Relaxed structures from a DFT study of H on O's site in a stack of monoclinic HfO2(010) between W(110) electrodes

They can include metastable forms and reference structures, such as a clean host or a free molecule. Learned potentials proposed many of the starting structures, and made any amorphous part.

A periodic cell (HHf56O111W75), relaxed in r2SCAN:
243
Lattice="10.59 0 0 -1.6816 10.0883 0 0.0803 -0.7164 30.0287" pbc="T T T"
W 5.76 4.906 0.01
W 6.143 7.581 0.031
W 5.564 2.272 0.097
W 8.528 5.55 0.145
W 0.776 6.189 0.051
W 3.334 6.891 0.106
W 3.221 4.261 0.168
W 4.114 0.49 2.176
W 6.845 1.168 2.163
W 9.553 1.84 2.163
W 1.666 2.502 2.196
W 4.378 3.183 2.25
W 7.096 3.864 2.249
W 9.82 4.514 2.215
W 7.359 6.552 2.231
W -0.522 7.222 2.235
W 2.187 7.904 2.244
W 4.899 8.582 2.192
W 7.632 9.239 2.188
W -0.26 9.912 2.177
W 1.914 5.192 2.26
W 4.671 5.88 2.28
W 8.079 0.164 4.412
W 0.196 0.841 4.436
W 2.898 1.509 4.448
W 5.619 2.172 4.447
W 8.335 2.849 4.432
W 6.142 7.572 4.442
W 8.849 8.239 4.444
W 3.677 9.589 4.436
W 0.447 3.52 4.464
W 3.155 4.195 4.494
W 5.881 4.869 4.466
W 8.595 5.547 4.466
W 0.703 6.225 4.478
W 3.418 6.897 4.473
W 0.951 8.919 4.453
W 6.851 1.182 6.649
W 4.938 8.591 6.646
W 4.116 0.516 6.682
W 9.563 1.832 6.652
W 1.665 2.537 6.741
W 4.38 3.194 6.718
W 7.114 3.866 6.685
W -0.75 4.549 6.716
W 1.916 5.198 6.72
W 4.662 5.89 6.674
W 7.392 6.543 6.689
W -0.529 7.219 6.724
W 2.188 7.911 6.688
W 7.617 9.233 6.673
W -0.261 9.921 6.691
W 8.429 2.873 8.8
W 3.362 6.914 8.752
W 3.69 9.599 8.799
W 8.062 0.171 8.93
W 0.096 0.8 8.869
W 5.668 2.152 8.909
W 3.206 4.259 8.892
W 5.924 4.874 8.881
W 6.118 7.542 8.858
W 0.865 8.965 8.902
W 2.885 1.536 8.963
W 0.658 6.277 8.981
W 8.822 8.203 8.982
W 0.496 3.543 9.075
W 8.584 5.507 9.06
H 9.972 2.198 10.042
O 2.238 3.118 10.385
O 4.537 4.76 10.571
O 2.723 0.141 10.671
O 5.537 7.499 10.832
O 3.652 9.477 10.81
O 7.925 0.056 10.897
O 5.864 2.358 11.016
Hf 7.279 8.507 11.436
Hf 7.777 3.464 11.527
Hf 1.994 8.606 11.531
Hf 3.934 2.93 11.604
Hf 1.035 0.651 11.891
Hf 0.116 5.714 11.911
Hf 5.421 5.912 12.042
Hf 6.327 0.56 12.106
O 1.797 6.834 12.517
O 2.619 1.779 12.691
O 7.884 1.855 12.745
O 7.134 6.864 12.7
O 9.196 4.411 12.77
O 8.52 9.484 12.864
O 6.58 4.411 13.015
O 0.537 9.366 13.044
O 3.979 4.413 13.051
O 1.216 4.494 13.102
O 3.156 9.487 13.189
O 0.018 1.828 13.266
O 5.124 1.928 13.296
O -0.811 6.857 13.313
O 5.838 9.395 13.266
O 4.395 6.896 13.43
Hf 8.947 0.715 14.091
Hf 2.685 5.767 14.062
Hf 8.094 5.758 14.069
Hf 3.56 0.724 14.178
Hf 0.094 3.472 14.501
Hf -0.761 8.522 14.527
Hf 5.338 3.55 14.615
Hf 4.499 8.559 14.65
O 8.96 2.438 15.2
O 2.736 7.487 15.231
O 8.109 7.489 15.195
O 3.663 2.453 15.291
O 2.318 -0.172 15.593
O 10.296 -0.152 15.6
O 1.514 4.882 15.605
O 6.803 4.889 15.552
O 9.464 4.885 15.579
O 4.969 -0.136 15.735
O 7.652 -0.128 15.667
O 4.143 4.915 15.682
O 1.009 2.43 15.974
O 6.303 2.426 15.989
O 0.133 7.479 16.014
O 5.446 7.485 16.06
Hf 2.711 3.524 16.733
Hf 8.023 3.493 16.674
Hf 1.866 8.543 16.741
Hf 7.187 8.55 16.698
Hf 0.965 0.723 17.14
Hf 0.132 5.745 17.123
Hf 6.282 0.719 17.174
Hf 5.426 5.77 17.174
O 2.686 1.769 17.811
O 8.007 1.786 17.806
O 1.857 6.809 17.823
O 7.176 6.808 17.799
O 9.293 4.382 18.135
O 8.459 9.427 18.149
O 3.99 4.39 18.205
O 6.643 4.363 18.227
O 0.502 9.418 18.245
O 3.158 9.414 18.22
O 1.342 4.371 18.26
O 5.814 9.413 18.269
O 0.058 1.782 18.614
O 5.352 1.789 18.63
O -0.761 6.803 18.622
O 4.518 6.821 18.648
Hf 3.621 0.742 19.307
Hf 8.914 0.724 19.3
Hf 2.775 5.781 19.326
Hf 8.079 5.75 19.285
Hf 0.065 3.506 19.745
Hf 5.355 3.523 19.744
Hf -0.754 8.527 19.733
Hf 4.534 8.565 19.763
O 3.614 2.482 20.386
O 8.908 2.47 20.373
O 2.804 7.501 20.44
O 8.103 7.482 20.379
O 6.785 4.902 20.737
O 2.353 -0.156 20.757
O 10.288 -0.156 20.83
O 7.635 -0.144 20.759
O 1.494 4.917 20.778
O 4.989 -0.132 20.876
O 4.14 4.896 20.901
O 9.436 4.896 20.866
O 0.984 2.46 21.203
O 6.259 2.452 21.212
O 0.166 7.502 21.228
O 5.47 7.474 21.204
Hf 2.699 3.53 21.914
Hf 7.975 3.518 21.881
Hf 7.184 8.535 21.866
Hf 1.888 8.582 21.919
Hf 0.998 0.704 22.302
Hf 6.241 0.762 22.365
Hf 0.139 5.774 22.355
Hf 5.406 5.787 22.377
O 2.729 1.784 22.941
O 8.007 1.762 22.951
O 7.166 6.835 23.047
O 1.862 6.875 23.08
O 6.596 4.349 23.349
O 5.809 9.351 23.313
O 1.33 4.377 23.436
O 9.265 4.355 23.396
O 8.505 9.339 23.364
O 0.531 9.442 23.43
O 3.17 9.455 23.4
O 3.937 4.439 23.454
O 0.098 1.735 23.765
O -0.72 6.819 23.842
O 5.346 1.861 23.87
O 4.482 6.852 23.851
Hf 8.904 0.62 24.363
Hf 3.582 0.805 24.524
Hf 8.094 5.735 24.459
Hf 2.743 5.8 24.538
Hf -0.012 3.42 24.935
Hf 4.557 8.655 24.91
Hf 5.278 3.588 24.996
Hf -0.654 8.592 25.006
O 7.371 0.136 25.617
O 9.079 2.164 25.622
O 3.474 2.546 25.644
O 6.681 4.997 25.728
O 2.378 -0.119 25.921
O 4.944 -0.031 25.942
O 1.312 4.95 25.915
O 8.584 7.183 25.889
O 3.087 7.409 25.953
O 10.13 -0.396 26.085
O 9.259 4.628 26.136
O 3.957 4.945 26.228
O 5.838 7.606 26.299
O 0.53 7.575 26.413
O 0.851 2.41 26.512
O 6.138 2.674 26.6
Hf 2.445 3.607 27.088
Hf 1.975 8.895 27.159
Hf -0.205 5.95 27.322
Hf 6.421 0.756 27.382
Hf 9.934 1.246 27.386
Hf 7.498 4.093 27.369
Hf 7.501 8.092 27.362
Hf 4.514 6.584 27.495
O 8.247 -0.264 27.909
O 8.219 2.194 27.919
O 4.009 8.739 27.887
O 8.526 6.017 28.232
O 0.638 4.346 28.34
O 6.012 5.302 28.262
O 4.528 0.87 28.441
O 2.353 2.423 28.771
W 8.172 -0.574 29.945
W 3.012 0.723 29.883
W 8.384 2.223 29.948
W 3.737 8.729 29.892
W 0.332 0.016 29.981
W 0.532 2.73 29.957
W 8.96 7.464 29.969
W 1.033 8.169 29.984

A periodic cell (HHf56O111W75), relaxed in r2SCAN:
243
Lattice="10.59 0 0 -1.6816 10.0883 0 0.0803 -0.7164 30.0287" pbc="T T T"
W 5.759 4.91 0.01
W 6.139 7.584 0.033
W 5.563 2.276 0.097
W 8.526 5.557 0.141
W 0.775 6.194 0.052
W 3.334 6.896 0.107
W 3.219 4.266 0.168
W 4.112 0.493 2.176
W 6.844 1.172 2.162
W 9.552 1.845 2.163
W 1.665 2.506 2.195
W 4.376 3.187 2.248
W 7.096 3.869 2.247
W 9.818 4.519 2.213
W 7.358 6.557 2.23
W -0.524 7.226 2.235
W 2.187 7.908 2.244
W 4.899 8.586 2.192
W 7.631 9.242 2.187
W -0.261 9.916 2.178
W 1.912 5.196 2.259
W 4.669 5.884 2.28
W 8.079 0.169 4.413
W 0.193 0.846 4.437
W 2.896 1.514 4.447
W 5.618 2.177 4.443
W 8.333 2.854 4.427
W 6.14 7.577 4.442
W 8.846 8.245 4.444
W 3.675 9.593 4.434
W 0.445 3.525 4.463
W 3.153 4.2 4.492
W 5.878 4.875 4.463
W 8.594 5.552 4.467
W 0.701 6.231 4.476
W 3.415 6.902 4.472
W 0.948 8.924 4.454
W 6.848 1.184 6.642
W 4.935 8.596 6.646
W 4.117 0.519 6.675
W 9.565 1.837 6.655
W 1.663 2.538 6.739
W 4.378 3.2 6.711
W 7.113 3.87 6.679
W -0.75 4.56 6.709
W 1.914 5.202 6.717
W 4.66 5.896 6.674
W 7.387 6.549 6.689
W -0.533 7.224 6.725
W 2.185 7.914 6.688
W 7.613 9.239 6.675
W -0.264 9.927 6.695
W 8.397 2.893 8.76
W 3.358 6.921 8.754
W 3.688 9.604 8.794
W 8.067 0.2 8.944
W 0.076 0.822 8.884
W 2.904 1.542 8.944
W 5.662 2.157 8.91
W 3.202 4.259 8.882
W 5.91 4.881 8.881
W 6.108 7.546 8.857
W 0.859 8.969 8.903
W 0.65 6.281 8.982
W 8.819 8.214 8.978
W 0.464 3.564 9.064
W 8.575 5.511 9.063
H 0.165 1.808 10.417
O 2.25 3.097 10.36
O 4.529 4.758 10.57
O 2.706 0.138 10.667
O 5.531 7.494 10.835
O 3.642 9.49 10.808
O 7.919 0.041 10.902
O 5.863 2.356 11.017
Hf 7.276 8.492 11.44
Hf 7.789 3.449 11.515
Hf 1.992 8.601 11.53
Hf 3.932 2.922 11.602
Hf 1.033 0.629 11.921
Hf 0.117 5.697 11.913
Hf 5.423 5.9 12.043
Hf 6.327 0.553 12.113
O 1.804 6.821 12.508
O 2.622 1.763 12.693
O 7.895 1.842 12.739
O 7.135 6.852 12.701
O 9.201 4.393 12.777
O 8.517 9.463 12.874
O 6.586 4.398 13.012
O 3.982 4.402 13.051
O 1.219 4.479 13.103
O 0.546 9.344 13.06
O 3.159 9.476 13.191
O 0.033 1.799 13.306
O 5.126 1.917 13.298
O -0.807 6.84 13.318
O 5.837 9.385 13.271
O 4.399 6.882 13.436
Hf 8.944 0.704 14.101
Hf 8.094 5.741 14.068
Hf 2.686 5.758 14.062
Hf 3.564 0.711 14.185
Hf 0.093 3.464 14.508
Hf -0.762 8.504 14.536
Hf 5.339 3.541 14.615
Hf 4.499 8.547 14.652
O 8.955 2.431 15.204
O 2.732 7.478 15.23
O 8.106 7.474 15.198
O 3.661 2.444 15.291
O 2.316 -0.181 15.6
O 10.294 -0.167 15.607
O 1.512 4.873 15.606
O 6.801 4.879 15.553
O 9.46 4.876 15.585
O 4.969 -0.147 15.738
O 7.651 -0.139 15.672
O 4.142 4.905 15.682
O 1.005 2.424 15.986
O 6.3 2.416 15.993
O 0.132 7.467 16.022
O 5.443 7.475 16.066
Hf 2.71 3.514 16.735
Hf 8.019 3.484 16.679
Hf 1.865 8.532 16.745
Hf 7.186 8.537 16.701
Hf 0.963 0.713 17.143
Hf 0.13 5.733 17.128
Hf 6.281 0.709 17.177
Hf 5.423 5.759 17.176
O 2.686 1.759 17.813
O 8.005 1.776 17.809
O 1.857 6.798 17.825
O 7.174 6.797 17.801
O 9.292 4.371 18.14
O 3.988 4.38 18.206
O 6.64 4.352 18.229
O 0.501 9.407 18.249
O 3.156 9.404 18.222
O 8.457 9.416 18.154
O 1.341 4.361 18.264
O 5.813 9.403 18.272
O 0.057 1.771 18.62
O 5.351 1.779 18.634
O -0.762 6.792 18.626
O 4.517 6.81 18.651
Hf 3.62 0.732 19.309
Hf 8.912 0.714 19.303
Hf 8.077 5.741 19.289
Hf 2.774 5.771 19.328
Hf 0.062 3.496 19.747
Hf 5.353 3.513 19.746
Hf -0.757 8.518 19.735
Hf 4.532 8.555 19.765
O 3.611 2.473 20.387
O 8.905 2.46 20.376
O 2.802 7.492 20.441
O 8.1 7.473 20.381
O 6.782 4.893 20.739
O 2.35 -0.164 20.76
O 7.632 -0.152 20.762
O 10.285 -0.165 20.834
O 1.491 4.908 20.781
O 4.986 -0.141 20.878
O 4.138 4.887 20.903
O 9.433 4.886 20.87
O 6.256 2.443 21.214
O 0.981 2.452 21.207
O 0.163 7.494 21.231
O 5.466 7.466 21.206
Hf 2.696 3.521 21.915
Hf 7.973 3.51 21.883
Hf 7.181 8.527 21.868
Hf 1.885 8.573 21.919
Hf 0.995 0.696 22.304
Hf 6.239 0.753 22.366
Hf 0.137 5.765 22.356
Hf 5.403 5.779 22.378
O 2.727 1.775 22.942
O 8.005 1.753 22.953
O 7.164 6.826 23.045
O 1.86 6.866 23.081
O 6.592 4.34 23.349
O 5.807 9.342 23.315
O 9.262 4.346 23.399
O 1.327 4.368 23.438
O 8.502 9.332 23.367
O 0.528 9.434 23.431
O 3.168 9.447 23.401
O 3.934 4.431 23.455
O 0.097 1.727 23.769
O -0.721 6.809 23.843
O 5.343 1.853 23.871
O 4.48 6.844 23.854
Hf 8.901 0.614 24.365
Hf 3.579 0.797 24.525
Hf 8.091 5.728 24.458
Hf 2.74 5.792 24.538
Hf -0.016 3.413 24.937
Hf 4.553 8.648 24.911
Hf 5.275 3.581 24.995
Hf -0.66 8.585 25.005
O 7.366 0.13 25.617
O 9.074 2.16 25.623
O 3.471 2.538 25.643
O 6.678 4.991 25.727
O 2.374 -0.127 25.922
O 4.939 -0.038 25.943
O 1.309 4.943 25.916
O 8.568 7.185 25.876
O 3.08 7.402 25.955
O 10.127 -0.4 26.088
O 9.255 4.625 26.143
O 3.954 4.938 26.229
O 5.831 7.602 26.302
O 0.52 7.567 26.416
O 0.847 2.404 26.515
O 6.135 2.669 26.601
Hf 2.444 3.6 27.086
Hf 1.969 8.886 27.158
Hf -0.206 5.942 27.33
Hf 6.416 0.75 27.382
Hf 9.929 1.241 27.389
Hf 7.493 4.089 27.369
Hf 7.497 8.086 27.359
Hf 4.509 6.578 27.497
O 8.243 -0.267 27.908
O 8.214 2.19 27.92
O 4.004 8.736 27.888
O 8.52 6.04 28.226
O 0.644 4.341 28.342
O 6.011 5.302 28.26
O 4.527 0.872 28.441
O 2.353 2.423 28.773
W 8.171 -0.571 29.943
W 3.013 0.727 29.884
W 8.384 2.228 29.948
W 3.736 8.734 29.891
W 0.329 0.021 29.983
W 0.53 2.736 29.956
W 8.959 7.469 29.971
W 1.03 8.173 29.987

A periodic cell (HHf56O111W75), relaxed in r2SCAN:
243
Lattice="10.59 0 0 -1.6816 10.0883 0 0.0803 -0.7164 30.0287" pbc="T T T"
W 5.733 4.893 0.002
W 6.116 7.57 0.029
W 5.535 2.263 0.09
W 8.504 5.535 0.143
W 0.748 6.178 0.05
W 3.307 6.884 0.102
W 3.193 4.252 0.163
W 4.084 0.478 2.175
W 6.816 1.157 2.156
W 9.525 1.83 2.155
W 1.637 2.491 2.194
W 4.346 3.172 2.241
W 7.063 3.852 2.245
W 9.786 4.504 2.211
W 7.327 6.541 2.223
W -0.552 7.215 2.233
W 2.156 7.891 2.242
W 4.869 8.571 2.189
W 7.601 9.226 2.183
W -0.29 9.901 2.168
W 1.881 5.182 2.256
W 4.638 5.87 2.273
W 8.046 0.153 4.4
W 0.161 0.827 4.433
W 2.865 1.496 4.438
W 5.576 2.162 4.448
W 8.3 2.839 4.424
W 6.105 7.558 4.447
W 8.81 8.227 4.434
W 3.64 9.577 4.431
W 0.413 3.508 4.461
W 3.122 4.185 4.488
W 5.844 4.862 4.455
W 8.557 5.539 4.458
W 0.669 6.214 4.472
W 3.383 6.887 4.467
W 0.917 8.91 4.458
W 6.806 1.163 6.628
W 9.522 1.808 6.64
W 4.906 8.581 6.636
W 4.079 0.51 6.69
W 1.636 2.524 6.733
W 4.345 3.19 6.702
W 7.074 3.856 6.665
W 9.81 4.547 6.701
W 1.885 5.195 6.713
W 4.616 5.864 6.693
W 7.352 6.528 6.689
W -0.567 7.216 6.719
W 2.153 7.906 6.683
W 7.584 9.226 6.677
W -0.299 9.913 6.687
W 8.313 2.882 8.735
W 3.395 6.947 8.734
W 3.682 9.587 8.796
W 8.04 0.189 8.92
W 0.088 0.851 8.905
W 5.624 2.167 8.89
W 0.353 3.505 8.931
W 5.816 4.869 8.903
W 0.68 6.276 8.948
W 6.095 7.546 8.867
W 0.832 8.919 8.906
W 2.925 1.553 8.95
W 3.052 4.182 9.028
W 8.806 8.209 8.962
W 8.481 5.528 9.052
O 1.337 4.714 10.335
H 0.182 1.959 10.385
O 2.72 0.092 10.631
O 4.431 4.816 10.593
O 3.646 9.543 10.81
O 7.935 0.068 10.886
O 5.553 7.537 10.858
O 5.916 2.376 11.028
Hf 7.306 8.525 11.431
Hf 7.829 3.474 11.521
Hf 4.043 2.94 11.611
Hf 2.028 8.62 11.565
Hf 1.067 0.647 11.869
Hf 0.176 5.644 11.883
Hf 5.464 5.925 12.036
Hf 6.373 0.562 12.12
O 1.877 6.794 12.441
O 2.684 1.792 12.599
O 7.945 1.855 12.734
O 7.194 6.864 12.678
O 9.257 4.39 12.769
O 8.56 9.476 12.86
O 6.63 4.414 13.007
O 4.036 4.415 13.069
O 0.587 9.375 13.05
O 1.266 4.489 13.169
O 3.192 9.486 13.194
O 0.097 1.806 13.313
O 5.182 1.92 13.319
O -0.721 6.823 13.348
O 5.88 9.395 13.269
O 4.451 6.894 13.447
Hf 8.993 0.717 14.099
Hf 2.726 5.765 14.068
Hf 8.149 5.764 14.062
Hf 3.591 0.741 14.173
Hf 0.13 3.471 14.528
Hf -0.723 8.512 14.522
Hf 5.378 3.567 14.619
Hf 4.533 8.563 14.655
O 8.981 2.439 15.204
O 2.751 7.499 15.214
O 8.133 7.494 15.181
O 3.672 2.472 15.267
O 6.838 4.897 15.547
O 2.348 -0.162 15.587
O 10.327 -0.157 15.608
O 1.55 4.895 15.636
O 9.492 4.886 15.591
O 4.992 -0.123 15.73
O 7.68 -0.124 15.668
O 4.175 4.923 15.689
O 1.032 2.438 16.005
O 6.318 2.438 16.006
O 0.152 7.492 16.035
O 5.467 7.494 16.074
Hf 2.741 3.528 16.743
Hf 8.048 3.498 16.68
Hf 1.89 8.549 16.74
Hf 7.216 8.553 16.698
Hf 0.992 0.721 17.146
Hf 0.162 5.749 17.131
Hf 6.308 0.724 17.176
Hf 5.454 5.776 17.18
O 2.721 1.766 17.808
O 8.033 1.788 17.807
O 1.89 6.815 17.823
O 7.209 6.809 17.794
O 9.32 4.382 18.142
O 4.016 4.393 18.21
O 6.668 4.366 18.23
O 0.528 9.418 18.249
O 3.184 9.416 18.218
O 8.483 9.426 18.154
O 1.371 4.373 18.273
O 5.84 9.415 18.27
O 0.085 1.778 18.624
O 5.379 1.788 18.638
O -0.733 6.801 18.635
O 4.545 6.82 18.656
Hf 3.645 0.742 19.311
Hf 8.935 0.724 19.303
Hf 2.796 5.783 19.332
Hf 8.103 5.751 19.291
Hf 0.083 3.508 19.747
Hf 5.374 3.525 19.746
Hf -0.736 8.529 19.735
Hf 4.553 8.568 19.763
O 3.629 2.484 20.386
O 8.923 2.471 20.375
O 2.82 7.505 20.441
O 8.118 7.484 20.38
O 6.801 4.904 20.738
O 2.368 -0.153 20.759
O 10.302 -0.155 20.835
O 7.65 -0.142 20.761
O 1.509 4.921 20.785
O 5.004 -0.131 20.876
O 4.156 4.898 20.903
O 9.45 4.896 20.87
O 0.997 2.463 21.209
O 6.271 2.454 21.216
O 0.177 7.505 21.235
O 5.482 7.476 21.206
Hf 2.711 3.531 21.914
Hf 7.987 3.518 21.882
Hf 7.196 8.535 21.868
Hf 1.899 8.582 21.919
Hf 1.008 0.706 22.304
Hf 6.25 0.764 22.367
Hf 0.149 5.776 22.359
Hf 5.416 5.789 22.379
O 2.738 1.784 22.941
O 8.015 1.761 22.953
O 7.175 6.836 23.049
O 1.87 6.876 23.082
O 6.604 4.349 23.349
O 5.816 9.35 23.313
O 1.337 4.376 23.439
O 9.272 4.355 23.397
O 8.512 9.338 23.368
O 0.538 9.442 23.431
O 3.177 9.456 23.399
O 3.943 4.439 23.454
O 0.103 1.733 23.767
O -0.714 6.817 23.847
O 5.35 1.862 23.87
O 4.486 6.851 23.852
Hf 8.907 0.617 24.364
Hf 3.584 0.805 24.525
Hf 8.098 5.731 24.461
Hf 2.745 5.798 24.54
Hf -0.011 3.419 24.935
Hf 4.557 8.654 24.909
Hf 5.277 3.589 24.994
Hf -0.655 8.592 25.006
O 7.368 0.137 25.616
O 9.076 2.165 25.619
O 3.47 2.547 25.642
O 6.678 4.998 25.728
O 2.375 -0.116 25.92
O 4.942 -0.034 25.94
O 1.309 4.95 25.917
O 8.581 7.184 25.891
O 3.082 7.41 25.949
O 10.125 -0.396 26.087
O 9.254 4.627 26.133
O 3.953 4.944 26.226
O 5.83 7.604 26.3
O 0.524 7.577 26.418
O 0.846 2.407 26.511
O 6.128 2.673 26.599
Hf 2.439 3.605 27.088
Hf 1.967 8.898 27.159
Hf -0.215 5.95 27.321
Hf 6.41 0.755 27.381
Hf 9.924 1.248 27.383
Hf 7.49 4.093 27.37
Hf 7.491 8.091 27.361
Hf 4.502 6.584 27.496
O 8.234 -0.268 27.91
O 8.204 2.188 27.914
O 3.997 8.736 27.889
O 8.511 6.008 28.228
O 0.617 4.338 28.337
O 5.995 5.296 28.261
O 4.5 0.861 28.427
O 2.325 2.413 28.767
W 8.144 -0.584 29.946
W 2.986 0.717 29.874
W 8.358 2.214 29.943
W 3.706 8.72 29.89
W 0.307 0.005 29.979
W 0.509 2.723 29.951
W 8.933 7.453 29.964
W 1.003 8.162 29.979

A periodic cell (HHf56O111W75), relaxed in r2SCAN:
243
Lattice="10.59 0 0 -1.6816 10.0883 0 0.0803 -0.7164 30.0287" pbc="T T T"
W 5.752 4.909 0.008
W 6.136 7.584 0.032
W 5.559 2.275 0.094
W 8.521 5.556 0.138
W 0.768 6.191 0.051
W 3.328 6.894 0.104
W 3.214 4.262 0.167
W 4.108 0.489 2.172
W 6.838 1.173 2.159
W 9.545 1.844 2.159
W 1.66 2.504 2.194
W 4.368 3.186 2.248
W 7.088 3.868 2.245
W 9.812 4.517 2.21
W 7.351 6.556 2.227
W -0.531 7.225 2.234
W 2.18 7.905 2.241
W 4.892 8.583 2.189
W 7.624 9.243 2.186
W -0.266 9.917 2.176
W 1.906 5.195 2.259
W 4.662 5.882 2.276
W 8.071 0.17 4.411
W 0.186 0.845 4.43
W 2.886 1.515 4.446
W 5.608 2.174 4.441
W 8.326 2.855 4.428
W 6.131 7.577 4.436
W 8.839 8.242 4.439
W 3.666 9.595 4.431
W 0.437 3.525 4.46
W 3.148 4.2 4.491
W 5.871 4.874 4.462
W 8.588 5.549 4.463
W 0.693 6.224 4.478
W 3.405 6.899 4.473
W 0.94 8.923 4.453
W 6.837 1.183 6.641
W 4.928 8.597 6.646
W 4.108 0.512 6.675
W 9.561 1.846 6.654
W 1.663 2.533 6.726
W 4.373 3.199 6.709
W 7.101 3.874 6.673
W -0.757 4.551 6.721
W 1.891 5.186 6.737
W 4.649 5.899 6.667
W 7.38 6.55 6.684
W -0.542 7.226 6.718
W 2.176 7.911 6.679
W 7.601 9.24 6.665
W -0.274 9.926 6.688
W 3.349 6.92 8.741
W 8.404 2.873 8.771
W 3.671 9.601 8.796
W 8.071 0.198 8.933
W 0.064 0.848 8.854
W 2.862 1.545 8.939
W 5.657 2.153 8.893
W 3.209 4.254 8.875
W 5.905 4.878 8.876
W 6.099 7.544 8.86
W 0.851 8.967 8.893
W 8.539 5.544 9.019
W 0.62 6.295 8.975
W 8.808 8.225 8.968
W 0.408 3.571 9.258
O 2.327 3.069 10.351
O 2.682 0.13 10.644
O 4.543 4.771 10.571
O 5.536 7.505 10.834
O 3.615 9.501 10.808
O 7.899 0.042 10.889
O 5.898 2.35 11.01
H 0.099 3.711 11.001
Hf 7.283 8.511 11.434
Hf 7.842 3.43 11.534
Hf 3.982 2.933 11.607
Hf 1.969 8.611 11.552
Hf 1.024 0.696 11.878
Hf 0.159 5.627 11.883
Hf 5.441 5.91 12.044
Hf 6.33 0.546 12.114
O 1.839 6.799 12.47
O 2.646 1.775 12.67
O 7.904 1.834 12.747
O 7.162 6.855 12.678
O 9.203 4.399 12.811
O 8.528 9.496 12.847
O 6.606 4.394 12.993
O 0.541 9.37 13.036
O 4.01 4.409 13.052
O 1.26 4.48 13.152
O 3.158 9.475 13.194
O 0.042 1.825 13.307
O 5.143 1.92 13.298
O -0.772 6.824 13.316
O 5.848 9.385 13.268
O 4.425 6.885 13.444
Hf 8.964 0.706 14.107
Hf 2.704 5.762 14.069
Hf 8.115 5.755 14.062
Hf 3.565 0.726 14.178
Hf 0.104 3.477 14.524
Hf -0.746 8.5 14.509
Hf 5.356 3.55 14.613
Hf 4.51 8.554 14.654
O 8.964 2.434 15.211
O 2.737 7.488 15.223
O 8.113 7.492 15.18
O 3.669 2.456 15.284
O 6.812 4.886 15.545
O 2.328 -0.176 15.589
O 10.309 -0.162 15.601
O 1.527 4.888 15.629
O 9.468 4.885 15.597
O 4.979 -0.137 15.736
O 7.663 -0.132 15.67
O 4.155 4.913 15.682
O 1.017 2.431 15.992
O 6.308 2.424 15.995
O 0.137 7.48 16.021
O 5.451 7.485 16.069
Hf 2.723 3.521 16.738
Hf 8.029 3.493 16.679
Hf 1.872 8.542 16.74
Hf 7.2 8.544 16.697
Hf 0.974 0.716 17.139
Hf 0.142 5.745 17.129
Hf 6.291 0.716 17.176
Hf 5.435 5.767 17.175
O 2.699 1.762 17.81
O 8.014 1.784 17.81
O 1.869 6.81 17.826
O 7.191 6.801 17.792
O 9.302 4.377 18.144
O 3.999 4.388 18.206
O 6.65 4.36 18.228
O 0.51 9.414 18.247
O 3.166 9.411 18.221
O 8.466 9.422 18.151
O 1.353 4.368 18.27
O 5.823 9.409 18.271
O 0.068 1.775 18.619
O 5.36 1.785 18.634
O -0.752 6.799 18.631
O 4.529 6.815 18.652
Hf 3.628 0.738 19.308
Hf 8.921 0.72 19.301
Hf 8.087 5.747 19.288
Hf 2.782 5.778 19.328
Hf 0.07 3.502 19.745
Hf 5.361 3.52 19.744
Hf -0.749 8.525 19.734
Hf 4.54 8.562 19.762
O 3.618 2.479 20.386
O 8.913 2.465 20.376
O 2.809 7.499 20.44
O 8.105 7.481 20.378
O 6.789 4.899 20.737
O 2.357 -0.158 20.758
O 10.291 -0.159 20.834
O 7.639 -0.146 20.761
O 1.498 4.915 20.783
O 4.993 -0.135 20.877
O 4.145 4.893 20.902
O 9.439 4.892 20.87
O 6.262 2.449 21.213
O 0.988 2.458 21.207
O 0.168 7.501 21.232
O 5.472 7.473 21.206
Hf 2.702 3.527 21.914
Hf 7.979 3.514 21.881
Hf 7.187 8.533 21.866
Hf 1.891 8.579 21.918
Hf 1 0.702 22.303
Hf 6.244 0.759 22.365
Hf 0.143 5.77 22.355
Hf 5.408 5.785 22.377
O 2.732 1.781 22.941
O 8.01 1.758 22.952
O 7.17 6.83 23.043
O 1.866 6.872 23.08
O 6.596 4.345 23.347
O 5.811 9.347 23.314
O 9.267 4.35 23.399
O 1.332 4.373 23.438
O 8.506 9.336 23.367
O 0.532 9.439 23.43
O 3.172 9.452 23.4
O 3.938 4.436 23.454
O 0.101 1.732 23.768
O -0.714 6.812 23.844
O 5.347 1.858 23.87
O 4.484 6.848 23.854
Hf 8.905 0.618 24.364
Hf 3.582 0.801 24.524
Hf 8.093 5.732 24.456
Hf 2.742 5.795 24.538
Hf -0.013 3.418 24.936
Hf 4.555 8.653 24.909
Hf 5.277 3.586 24.992
Hf -0.657 8.588 25.002
O 7.368 0.135 25.616
O 9.076 2.164 25.621
O 3.473 2.543 25.642
O 6.679 4.995 25.725
O 2.377 -0.123 25.92
O 4.941 -0.034 25.942
O 1.31 4.947 25.916
O 8.564 7.192 25.867
O 3.079 7.407 25.953
O 10.129 -0.395 26.088
O 9.255 4.629 26.145
O 3.955 4.943 26.227
O 5.831 7.606 26.302
O 0.517 7.572 26.423
O 0.848 2.407 26.513
O 6.134 2.673 26.6
Hf 2.445 3.603 27.086
Hf 1.969 8.892 27.159
Hf -0.205 5.944 27.332
Hf 6.416 0.754 27.381
Hf 9.93 1.245 27.387
Hf 7.491 4.092 27.369
Hf 7.498 8.088 27.356
Hf 4.507 6.582 27.496
O 8.242 -0.265 27.908
O 8.212 2.192 27.916
O 4.004 8.739 27.887
O 8.516 6.061 28.221
O 0.645 4.34 28.34
O 6.007 5.304 28.258
O 4.523 0.87 28.438
O 2.35 2.421 28.77
W 8.167 -0.574 29.94
W 3.007 0.725 29.882
W 8.377 2.229 29.944
W 3.733 8.732 29.891
W 0.325 0.02 29.982
W 0.525 2.736 29.954
W 8.957 7.47 29.971
W 1.028 8.167 29.987
